Relaxed structures: Pnnm CaCl2(010) on Imma Zn2SnO4(001) [spinel (100)]

3 cells of CaCl2(010) on 2 of Zn2SnO4(001), with [100] along [100]; the film is strained by +0.4% and −3.5% in the plane and +2.2% along its normal. The learned potential PET-MAD placed the film on the substrate, for up to three pairs of terminations. DFT then relaxed up to 6 Å on each side of the interface, with the rest of the substrate held and the rest of the film rigid, and the same atoms of each slab alone.

The interface (18 Ca, 36 Cl, 96 O, 24 Sn and 48 Zn atoms), relaxed in r2SCAN+rVV10:
222
Lattice="5.9844 0 0 0 12.4719 0 0 0 57.6" pbc="T T F"
O 1.336 4.676 6.619
O 4.644 4.676 6.615
O 1.336 10.912 6.619
O 4.644 10.912 6.615
O 1.316 1.557 6.681
O 4.663 1.557 6.68
O 1.316 7.793 6.681
O 4.663 7.793 6.68
Sn 5.982 3.121 6.828
Sn 5.983 6.23 6.827
Sn 5.982 9.357 6.828
Sn 5.983 12.466 6.827
Zn 2.992 4.674 7.796
Zn 2.992 10.91 7.796
O 5.979 0.104 8.834
Zn 1.52 1.557 8.827
Zn 4.455 1.558 8.822
O 5.981 3.012 8.834
O 5.979 6.34 8.834
Zn 1.52 7.793 8.827
Zn 4.455 7.794 8.822
O 5.981 9.248 8.834
O 2.989 0.082 8.948
O 2.988 3.032 8.95
O 2.989 6.318 8.948
O 2.988 9.268 8.95
Zn -0.001 4.676 9.86
Zn -0.001 10.912 9.86
Sn 2.992 -0.001 11
O 1.601 1.558 10.994
O 4.383 1.558 10.996
Sn 2.993 3.117 11
O 1.602 4.675 11.04
O 4.38 4.677 11.04
Sn 2.992 6.235 11
O 1.601 7.794 10.994
O 4.383 7.794 10.996
Sn 2.993 9.353 11
O 1.602 10.911 11.04
O 4.38 10.912 11.04
Zn 0 1.559 12.223
Zn 0 7.795 12.223
O 2.992 3.224 13.04
O 2.992 6.13 13.04
O 2.992 9.46 13.04
O 2.992 12.366 13.04
Zn 1.496 4.677 13.166
Zn 4.488 4.677 13.166
Zn 1.496 10.913 13.166
Zn 4.488 10.913 13.166
O 0 3.224 13.293
O 0 6.13 13.293
O 0 9.46 13.293
O 0 12.366 13.293
Zn 2.992 1.559 14.11
Zn 2.992 7.795 14.11
Sn 0 0 15.331
O 1.399 1.559 15.337
O 4.585 1.559 15.337
Sn 0 3.118 15.331
O 1.399 4.677 15.326
O 4.585 4.677 15.326
Sn 0 6.236 15.331
O 1.399 7.795 15.337
O 4.585 7.795 15.337
Sn 0 9.354 15.331
O 1.399 10.913 15.326
O 4.585 10.913 15.326
Zn 2.992 4.677 16.553
Zn 2.992 10.913 16.553
O 0 0.106 17.369
O 0 3.013 17.369
O 0 6.341 17.369
O 0 9.248 17.369
Zn 1.496 1.559 17.496
Zn 4.488 1.559 17.496
Zn 1.496 7.795 17.496
Zn 4.488 7.795 17.496
O 2.992 0.106 17.623
O 2.992 3.013 17.623
O 2.992 6.341 17.623
O 2.992 9.248 17.623
Zn 0 4.677 18.439
Zn 0 10.913 18.439
Sn 2.992 0 19.661
O 1.593 1.559 19.655
O 4.391 1.559 19.655
Sn 2.992 3.118 19.661
O 1.593 4.677 19.667
O 4.391 4.677 19.667
Sn 2.992 6.236 19.661
O 1.593 7.795 19.655
O 4.391 7.795 19.655
Sn 2.992 9.354 19.661
O 1.593 10.913 19.667
O 4.391 10.913 19.667
Zn 0 1.559 20.883
Zn 0 7.795 20.883
O 2.992 3.224 21.699
O 2.992 6.13 21.699
O 2.992 9.46 21.699
O 2.992 12.366 21.699
Zn 1.496 4.677 21.826
Zn 4.488 4.677 21.826
Zn 1.496 10.913 21.826
Zn 4.488 10.913 21.826
O 0 3.224 21.953
O 0 6.13 21.953
O 0 9.46 21.953
O 0 12.366 21.953
Zn 2.992 1.559 22.769
Zn 2.992 7.795 22.769
Sn 0 0 23.991
O 1.399 1.559 23.997
O 4.585 1.559 23.997
Sn 0 3.118 23.991
O 1.399 4.677 23.985
O 4.585 4.677 23.985
Sn 0 6.236 23.991
O 1.399 7.795 23.997
O 4.585 7.795 23.997
Sn 0 9.354 23.991
O 1.399 10.913 23.985
O 4.585 10.913 23.985
Zn 2.992 4.677 25.213
Zn 2.992 10.913 25.213
O 5.983 0.09 26.032
O 5.983 2.987 26.02
O 5.984 6.368 26.02
O 5.983 9.264 26.032
Zn 1.48 1.532 26.168
Zn 4.496 1.524 26.16
O 2.99 2.977 26.223
O 2.991 6.378 26.226
Zn 1.481 7.822 26.169
Zn 4.496 7.83 26.162
O 2.982 0.09 26.308
O 2.983 9.264 26.311
Zn 0 4.677 27.022
Zn 0.003 10.913 27.135
Sn 3.006 3.116 28.234
O 1.6 4.678 28.204
O 4.399 4.678 28.215
Sn 3.006 6.239 28.237
O 4.391 1.549 28.345
Sn 2.98 9.37 28.346
Sn 2.979 12.459 28.343
O 1.594 1.56 28.38
O 1.595 7.795 28.387
O 4.391 7.806 28.352
O 1.571 10.914 28.396
O 4.398 10.915 28.375
Zn 5.929 1.596 29.758
Zn 5.93 7.758 29.768
O 2.999 3.33 30.241
Zn 1.345 4.675 30.25
O 2.999 6.026 30.246
Zn 4.597 4.676 30.34
O 3.011 9.492 30.381
O 3.01 12.34 30.378
Zn 4.64 10.916 30.521
Zn 1.375 10.916 30.651
O 5.97 3.301 30.758
O 5.972 6.05 30.772
O 5.938 9.399 30.896
O 5.937 12.433 30.892
Zn 2.817 1.611 31.036
Zn 2.822 7.747 31.035
Cl 1.967 10.929 32.945
Cl 2.065 2.373 32.965
Ca 0.282 4.701 33.031
Cl 2.063 7.012 32.97
Ca 0.162 0.469 33.221
Ca 0.164 8.921 33.228
Cl 4.944 2.686 34.327
Cl 4.943 6.708 34.332
Cl 4.795 10.933 34.387
Cl 1.756 4.695 35.418
Cl 1.594 0.526 35.679
Cl 1.594 8.866 35.683
Ca 3.14 2.607 36.52
Ca 3.139 6.784 36.523
Ca 3.097 10.932 36.572
Cl 4.526 0.539 37.636
Cl 4.526 4.696 37.636
Cl 4.526 8.853 37.636
Cl 1.535 2.617 38.748
Cl 1.535 6.774 38.748
Cl 1.535 10.931 38.748
Ca 0.14 0.539 39.845
Ca 0.14 4.697 39.845
Ca 0.14 8.854 39.845
Cl 4.723 2.619 40.938
Cl 4.723 6.776 40.938
Cl 4.723 10.934 40.938
Cl 1.73 0.54 42.06
Cl 1.73 4.698 42.06
Cl 1.73 8.855 42.06
Ca 3.131 2.619 43.153
Ca 3.131 6.776 43.153
Ca 3.131 10.934 43.153
Cl 4.526 0.539 44.25
Cl 4.526 4.696 44.25
Cl 4.526 8.853 44.25
Cl 1.535 2.617 45.363
Cl 1.535 6.774 45.363
Cl 1.535 10.931 45.363
Ca 0.139 0.539 46.452
Ca 0.139 4.696 46.452
Ca 0.139 8.853 46.452
Cl 4.644 2.617 47.456
Cl 4.644 6.774 47.456
Cl 4.644 10.931 47.456
Cl 1.595 0.533 48.745
Cl 1.595 4.69 48.745
Cl 1.595 8.848 48.745
Ca 3.179 2.612 49.719
Ca 3.179 6.769 49.719
Ca 3.179 10.926 49.719
Cl 4.21 0.532 51.005
Cl 4.21 4.69 51.005
Cl 4.21 8.847 51.005

The strained slab of Pnnm CaCl2(010) alone (18 Ca and 36 Cl atoms), relaxed in r2SCAN+rVV10:
54
Lattice="5.9844 0 0 0 12.4719 0 0 0 32" pbc="T T F"
Cl 1.209 2.617 6.5
Cl 1.214 6.773 6.501
Cl 1.212 10.929 6.503
Ca 0.167 0.538 7.78
Ca 0.168 4.696 7.78
Ca 0.167 8.85 7.779
Cl 4.557 2.617 8.738
Cl 4.556 6.772 8.74
Cl 4.558 10.929 8.737
Cl 1.625 0.543 10.047
Cl 1.625 4.7 10.046
Cl 1.625 8.857 10.046
Ca 3.11 2.622 11.04
Ca 3.109 6.779 11.04
Ca 3.11 10.937 11.04
Cl 4.504 0.543 12.13
Cl 4.504 4.7 12.13
Cl 4.504 8.857 12.13
Cl 1.513 2.62 13.243
Cl 1.513 6.778 13.243
Cl 1.513 10.935 13.243
Ca 0.118 0.543 14.339
Ca 0.118 4.701 14.339
Ca 0.118 8.858 14.339
Cl 4.701 2.623 15.432
Cl 4.701 6.78 15.432
Cl 4.701 10.937 15.432
Cl 1.708 0.544 16.555
Cl 1.708 4.702 16.555
Cl 1.708 8.859 16.555
Ca 3.109 2.623 17.648
Ca 3.109 6.78 17.648
Ca 3.109 10.938 17.648
Cl 4.504 0.543 18.745
Cl 4.504 4.7 18.745
Cl 4.504 8.857 18.745
Cl 1.513 2.62 19.857
Cl 1.513 6.778 19.857
Cl 1.513 10.935 19.857
Ca 0.117 0.543 20.946
Ca 0.117 4.7 20.946
Ca 0.117 8.857 20.946
Cl 4.622 2.621 21.95
Cl 4.622 6.778 21.95
Cl 4.622 10.935 21.95
Cl 1.573 0.537 23.24
Cl 1.573 4.694 23.24
Cl 1.573 8.852 23.24
Ca 3.158 2.615 24.214
Ca 3.158 6.773 24.214
Ca 3.158 10.93 24.214
Cl 4.188 0.536 25.5
Cl 4.188 4.694 25.5
Cl 4.188 8.851 25.5

The interface (18 Ca, 36 Cl, 96 O, 24 Sn and 48 Zn atoms), relaxed in r2SCAN+rVV10:
222
Lattice="5.9844 0 0 0 12.4719 0 0 0 57.6" pbc="T T F"
Zn 2.978 4.676 6.775
Zn 2.978 10.912 6.775
O 5.98 0.123 7.024
O 5.983 2.992 7.025
O 5.98 6.359 7.024
O 5.983 9.228 7.025
O 2.989 0.202 7.214
Zn 1.309 1.557 7.167
Zn 4.669 1.558 7.161
O 2.989 2.913 7.213
O 2.989 6.438 7.214
Zn 1.309 7.793 7.167
Zn 4.669 7.794 7.161
O 2.989 9.149 7.213
Zn 5.981 4.676 7.89
Zn 5.981 10.912 7.89
Sn 2.992 0.018 9.324
O 1.607 1.558 9.326
O 4.376 1.558 9.327
Sn 2.992 3.098 9.323
O 1.63 4.675 9.25
O 4.353 4.677 9.253
Sn 2.992 6.254 9.324
O 1.607 7.794 9.326
O 4.376 7.794 9.327
Sn 2.992 9.334 9.323
O 1.63 10.911 9.25
O 4.353 10.913 9.253
Zn 0.001 1.558 10.524
Zn 0.001 7.794 10.524
O 2.992 3.232 11.357
O 2.992 6.123 11.357
O 2.992 9.468 11.357
O 2.992 12.359 11.357
Zn 1.496 4.677 11.451
Zn 4.488 4.677 11.451
Zn 1.496 10.913 11.451
Zn 4.488 10.913 11.451
O 0 3.224 11.578
O 0 6.13 11.578
O 0 9.46 11.578
O 0 12.366 11.578
Zn 2.992 1.559 12.394
Zn 2.992 7.795 12.394
Sn 0 0 13.616
O 1.399 1.559 13.621
O 4.585 1.559 13.621
Sn 0 3.118 13.616
O 1.399 4.677 13.61
O 4.585 4.677 13.61
Sn 0 6.236 13.616
O 1.399 7.795 13.621
O 4.585 7.795 13.621
Sn 0 9.354 13.616
O 1.399 10.913 13.61
O 4.585 10.913 13.61
Zn 2.992 4.677 14.838
Zn 2.992 10.913 14.838
O 0 0.106 15.654
O 0 3.013 15.654
O 0 6.341 15.654
O 0 9.248 15.654
Zn 1.496 1.559 15.781
Zn 4.488 1.559 15.781
Zn 1.496 7.795 15.781
Zn 4.488 7.795 15.781
O 2.992 0.106 15.908
O 2.992 3.013 15.908
O 2.992 6.341 15.908
O 2.992 9.248 15.908
Zn 0 4.677 16.724
Zn 0 10.913 16.724
Sn 2.992 0 17.945
O 1.593 1.559 17.94
O 4.391 1.559 17.94
Sn 2.992 3.118 17.945
Sn 2.992 6.236 17.945
O 1.593 7.795 17.94
O 4.391 7.795 17.94
Sn 2.992 9.354 17.945
O 1.593 4.677 17.951
O 4.391 4.677 17.951
O 1.593 10.913 17.951
O 4.391 10.913 17.951
Zn 0 1.559 19.167
Zn 0 7.795 19.167
O 2.992 3.224 19.984
O 2.992 6.13 19.984
O 2.992 9.46 19.984
O 2.992 12.366 19.984
Zn 1.496 4.677 20.11
Zn 4.488 4.677 20.11
Zn 1.496 10.913 20.11
Zn 4.488 10.913 20.11
O 0 3.224 20.237
O 0 6.13 20.237
O 0 9.46 20.237
O 0 12.366 20.237
Zn 2.992 1.559 21.053
Zn 2.992 7.795 21.053
Sn 0 0 22.275
O 1.399 1.559 22.281
O 4.585 1.559 22.281
Sn 0 3.118 22.275
O 1.399 4.677 22.27
O 4.585 4.677 22.27
Sn 0 6.236 22.275
O 1.399 7.795 22.281
O 4.585 7.795 22.281
Sn 0 9.354 22.275
O 1.399 10.913 22.27
O 4.585 10.913 22.27
Zn 2.992 4.677 23.497
Zn 2.992 10.913 23.497
O 0 0.106 24.313
O 0 3.013 24.313
O 0 6.341 24.313
O 0 9.248 24.313
Zn 1.496 1.559 24.44
Zn 4.488 1.559 24.44
Zn 1.496 7.795 24.44
Zn 4.488 7.795 24.44
O 2.992 0.106 24.567
O 2.992 3.013 24.567
O 2.992 6.341 24.567
O 2.992 9.248 24.567
Zn 0 4.677 25.383
Zn 0 10.913 25.383
O 1.613 1.56 26.586
O 4.386 1.551 26.591
Sn 3.005 3.122 26.597
O 1.603 4.676 26.605
O 4.394 4.683 26.609
Sn 2.994 6.238 26.597
O 1.595 7.797 26.599
O 4.389 7.798 26.597
Sn 2.992 9.357 26.605
O 1.59 10.905 26.617
O 4.395 10.908 26.617
Sn 2.988 12.456 26.592
Zn 0.013 1.563 27.786
Zn 5.981 7.807 27.83
O 3.015 3.229 28.635
O 2.998 6.127 28.629
O 2.989 9.459 28.641
O 3.002 12.335 28.619
O 0.011 3.229 28.839
Zn 1.504 4.686 28.756
Zn 4.503 4.697 28.777
Zn 1.505 10.882 28.833
Zn 4.508 10.928 28.798
O 0.022 6.143 28.894
O 5.965 9.439 28.946
O 0.049 12.402 28.879
Zn 3.04 1.517 29.588
Zn 2.97 7.797 29.67
Sn 0.041 0.06 30.91
O 1.479 1.613 30.896
O 4.597 1.62 30.926
Sn 0.041 3.111 30.868
O 1.417 4.658 30.899
Sn 0.03 6.23 30.928
O 4.551 7.697 30.934
O 4.604 11.046 30.891
O 4.645 4.644 30.952
O 1.396 7.816 31.01
Sn 5.924 9.359 30.986
O 1.351 10.905 30.981
Ca 3.006 3.33 32.174
Ca 3.018 11.459 32.818
Ca 3.026 7.328 33.06
Cl 4.84 9.396 33.209
Cl 0.204 3.152 33.371
Cl 0.256 6.413 33.41
Cl 0.286 12.39 33.376
Cl 3.237 1.498 34.06
Cl 1.746 9.424 34.061
Cl 3.204 4.853 34.285
Cl 3.886 11.366 35.537
Cl 3.909 7.526 35.626
Ca 5.393 1.045 35.934
Ca 5.447 5.378 36.019
Ca 5.651 9.473 36.06
Cl 0.912 3.229 37.132
Cl 0.912 7.387 37.132
Cl 0.912 11.544 37.132
Cl 3.906 1.15 38.244
Cl 3.906 5.307 38.244
Cl 3.906 9.464 38.244
Ca 2.51 3.23 39.34
Ca 2.51 7.387 39.34
Ca 2.51 11.544 39.34
Cl 1.11 1.152 40.434
Cl 1.11 5.309 40.434
Cl 1.11 9.467 40.434
Cl 4.101 3.231 41.556
Cl 4.101 7.388 41.556
Cl 4.101 11.545 41.556
Ca 5.502 1.152 42.649
Ca 5.502 5.31 42.649
Ca 5.502 9.467 42.649
Cl 0.912 3.229 43.746
Cl 0.912 7.387 43.746
Cl 0.912 11.544 43.746
Cl 3.906 1.15 44.858
Cl 3.906 5.307 44.858
Cl 3.906 9.464 44.858
Ca 2.51 3.229 45.947
Ca 2.51 7.387 45.947
Ca 2.51 11.544 45.947
Cl 1.03 1.15 46.951
Cl 1.03 5.307 46.951
Cl 1.03 9.465 46.951
Cl 3.966 3.224 48.241
Cl 3.966 7.381 48.241
Cl 3.966 11.538 48.241
Ca 5.55 1.145 49.215
Ca 5.55 5.302 49.215
Ca 5.55 9.459 49.215
Cl 0.596 3.223 50.501
Cl 0.596 7.38 50.501
Cl 0.596 11.537 50.501
